Relaxed crystal structures

Sc2CS (R-3m), relaxed in r2SCAN:
{"group": "R-3m", "cell": {"a": 3.452, "c": 17.734}, "sites": [["C", "3a", 0, 0, 0], ["S", "3b", 0, 0, 0.5], ["Sc", "6c", 0, 0, 0.2643]]}

Sc5CS4 (C2/m), relaxed in r2SCAN:
{"group": "C2/m", "cell": {"a": 12.125, "b": 3.57, "c": 8.943, "beta": 119.77}, "sites": [["C", "2a", 0, 0, 0], ["Sc", "4i", 0.5843, 0, 0.916], ["Sc", "4i", 0.1769, 0, 0.264], ["Sc", "2c", 0, 0, 0.5], ["S", "4i", 0.1965, 0, 0.8032], ["S", "4i", 0.3952, 0, 0.5951]]}

Sc4CS4 (C2/m), relaxed in r2SCAN:
{"group": "C2/m", "cell": {"a": 12.072, "b": 3.579, "c": 8.888, "beta": 120.61}, "sites": [["C", "2a", 0, 0, 0], ["Sc", "4i", 0.5839, 0, 0.9073], ["Sc", "4i", 0.1908, 0, 0.2825], ["S", "4i", 0.1971, 0, 0.8047], ["S", "4i", 0.3937, 0, 0.6034]]}

Sc9C2S8 (P-1), relaxed in r2SCAN:
{"group": "P-1", "cell": {"a": 6.271, "b": 7.131, "c": 8.874, "alpha": 89.97, "beta": 118.35, "gamma": 73.52}, "sites": [["C", "1a", 0, 0, 0], ["C", "1c", 0, 0.5, 0], ["Sc", "1g", 0, 0.5, 0.5], ["Sc", "2i", 0.1693, 0.7107, 0.9108], ["Sc", "2i", 0.1706, 0.2041, 0.9115], ["Sc", "2i", 0.3661, 0.9112, 0.2725], ["Sc", "2i", 0.3646, 0.4061, 0.2693], ["S", "2i", 0.3966, 0.9011, 0.8039], ["S", "2i", 0.3945, 0.4007, 0.8039], ["S", "2i", 0.7938, 0.802, 0.5961], ["S", "2i", 0.7919, 0.3027, 0.5967]]}

Sc4CS4 (P-1), relaxed in r2SCAN:
{"group": "P-1", "cell": {"a": 6.365, "b": 8.442, "c": 6.392, "alpha": 81.01, "beta": 80.1, "gamma": 73.53}, "sites": [["C", "2i", 0.0157, 0.07, 0.0293], ["Sc", "2i", 0.0577, 0.2803, 0.1136], ["Sc", "2i", 0.6644, 0.0523, 0.1897], ["Sc", "2i", 0.1465, 0.8499, 0.2892], ["Sc", "2i", 0.2869, 0.3914, 0.5582], ["S", "2i", 0.1071, 0.5545, 0.2297], ["S", "2i", 0.2315, 0.1127, 0.4525], ["S", "2i", 0.3252, 0.6696, 0.647], ["S", "2i", 0.4513, 0.2156, 0.8867]]}

Sc9C2S8 (P-1), no spin, relaxed in r2SCAN:
{"group": "P-1", "cell": {"a": 6.384, "b": 8.456, "c": 6.364, "alpha": 81.27, "beta": 79.94, "gamma": 74.24}, "sites": [["C", "2i", 0.0157, 0.0702, 0.03], ["Sc", "1e", 0.5, 0.5, 0], ["Sc", "2i", 0.0571, 0.2801, 0.1178], ["Sc", "2i", 0.6666, 0.0501, 0.1896], ["Sc", "2i", 0.14, 0.8565, 0.2874], ["Sc", "2i", 0.2813, 0.3908, 0.5638], ["S", "2i", 0.1137, 0.556, 0.2256], ["S", "2i", 0.2337, 0.1112, 0.4501], ["S", "2i", 0.3306, 0.6696, 0.6529], ["S", "2i", 0.4542, 0.2223, 0.8909]]}

Sc4CS5 (P-1), relaxed in r2SCAN:
{"group": "P-1", "cell": {"a": 6.283, "b": 8.562, "c": 8.391, "alpha": 110.48, "beta": 82.61, "gamma": 75.16}, "sites": [["C", "2i", -0.0198, 0.0575, -0.036], ["Sc", "2i", 0.0395, 0.3248, 0.0749], ["Sc", "2i", 0.6381, 0.1218, 0.162], ["Sc", "2i", 0.1468, 0.9316, 0.2748], ["Sc", "2i", 0.2281, 0.5862, 0.4499], ["S", "2i", 0.0942, 0.6265, 0.183], ["S", "2i", 0.1781, 0.272, 0.3412], ["S", "2i", 0.2612, 0.8927, 0.5413], ["S", "2i", 0.3573, 0.5588, 0.7156], ["S", "2i", 0.4561, 0.1655, 0.913]]}
